Relaxed structures: Fm-3m Ag(110) on P4/nmm LaCuOS(102)

4 cells of Ag(110) on 1 of LaCuOS(102), with [001] along [010]; the film is strained by +0.4% and −2.9% in the plane and +1.8% along its normal. The learned potential PET-MAD placed the film on the substrate, for up to three pairs of terminations. DFT then relaxed up to 6 Å on each side of the interface, with the rest of the substrate held and the rest of the film rigid, and the same atoms of each slab alone.

The interface (Ag32Cu14La14O14S14), relaxed in r2SCAN+rVV10:
88
Lattice="3.9645 0 0 0 11.5979 0 0 0 44.8" pbc="T T F"
O 0 1.165 6.954
Cu 0.004 7.125 7.534
La 3.963 3.402 7.638
S 0.002 9.42 7.553
La 1.979 0.236 7.739
S 1.986 5.981 7.813
O 1.982 2.492 8.42
Cu 1.983 8.502 8.537
O 0 3.828 9.882
Cu 0.002 9.699 9.9
S 0.006 0.429 10.401
La 3.962 6.136 10.478
La 1.981 2.91 10.779
S 1.986 8.666 10.875
O 1.982 5.188 11.327
Cu 1.984 11.006 11.303
Cu 0 0.756 12.771
O 0 6.555 12.771
S 0 3.095 13.296
La 0 8.835 13.352
La 1.982 5.631 13.636
S 1.982 11.371 13.692
Cu 1.982 2.112 14.217
O 1.982 7.911 14.217
Cu 0 3.467 15.664
O 0 9.266 15.664
S 0 5.806 16.189
La 0 11.545 16.245
La 1.982 8.342 16.529
S 1.982 2.483 16.585
Cu 1.982 4.822 17.111
O 1.982 10.621 17.111
O 0 0.378 18.557
Cu 0 6.177 18.557
La 0 2.657 19.138
S 0 8.516 19.082
La 1.982 11.052 19.423
S 1.982 5.194 19.479
O 1.982 1.733 20.004
Cu 1.982 7.532 20.004
Cu 0.009 8.889 21.436
O 3.96 3.099 21.46
S 0.022 11.219 21.916
La 3.961 5.373 21.997
La 1.974 2.163 22.35
S 1.995 7.89 22.364
Cu 1.992 10.236 22.804
O 1.98 4.476 22.882
Cu 3.811 0.02 24.239
O 3.961 5.838 24.349
S 0.017 2.314 24.867
La 0.053 8.137 24.884
S 1.949 10.557 25.146
La 1.948 4.918 25.155
O 2.02 7.273 25.744
Cu 1.078 0.803 26.28
Ag 3.071 2.148 27.535
Ag 3.011 10.778 27.58
Ag 2.913 7.807 27.826
Ag 3.099 4.96 27.999
Ag 1.056 0.632 29.009
Ag 1.105 3.456 29.134
Ag 0.961 9.348 29.085
Ag 1.019 6.421 29.279
Ag 3.04 2.046 30.588
Ag 3.005 10.781 30.564
Ag 3.007 7.908 30.662
Ag 3.023 4.951 30.759
Ag 1.041 0.611 32.063
Ag 1.042 3.486 32.109
Ag 1.039 6.44 32.148
Ag 1.034 9.346 32.101
Ag 3.022 2.072 33.598
Ag 3.022 4.972 33.598
Ag 3.022 7.871 33.598
Ag 3.022 10.771 33.598
Ag 1.038 0.625 35.053
Ag 1.038 3.525 35.053
Ag 1.038 6.424 35.053
Ag 1.038 9.324 35.053
Ag 3.02 2.073 36.561
Ag 3.02 4.972 36.561
Ag 3.02 7.872 36.561
Ag 3.02 10.771 36.561
Ag 1.035 0.623 37.93
Ag 1.035 3.522 37.93
Ag 1.035 6.422 37.93
Ag 1.035 9.321 37.93

The strained slab of Fm-3m Ag(110) alone (Ag32), relaxed in r2SCAN+rVV10:
32
Lattice="3.9645 0 0 0 11.5979 0 0 0 24" pbc="T T F"
Ag 3.016 2.076 6.928
Ag 3.014 4.979 6.93
Ag 3.019 7.872 6.93
Ag 3.017 10.772 6.927
Ag 1.036 0.625 8.298
Ag 1.034 3.526 8.301
Ag 1.037 6.425 8.307
Ag 1.037 9.324 8.299
Ag 3.019 2.076 9.813
Ag 3.019 4.976 9.815
Ag 3.02 7.877 9.815
Ag 3.02 10.775 9.814
Ag 1.038 0.626 11.265
Ag 1.037 3.525 11.266
Ag 1.038 6.425 11.266
Ag 1.038 9.325 11.266
Ag 3.021 2.075 12.741
Ag 3.021 4.974 12.741
Ag 3.021 7.874 12.741
Ag 3.021 10.773 12.741
Ag 1.036 0.628 14.196
Ag 1.036 3.527 14.196
Ag 1.036 6.427 14.196
Ag 1.036 9.326 14.196
Ag 3.018 2.075 15.704
Ag 3.018 4.975 15.704
Ag 3.018 7.874 15.704
Ag 3.018 10.774 15.704
Ag 1.034 0.625 17.073
Ag 1.034 3.525 17.073
Ag 1.034 6.424 17.073
Ag 1.034 9.324 17.073
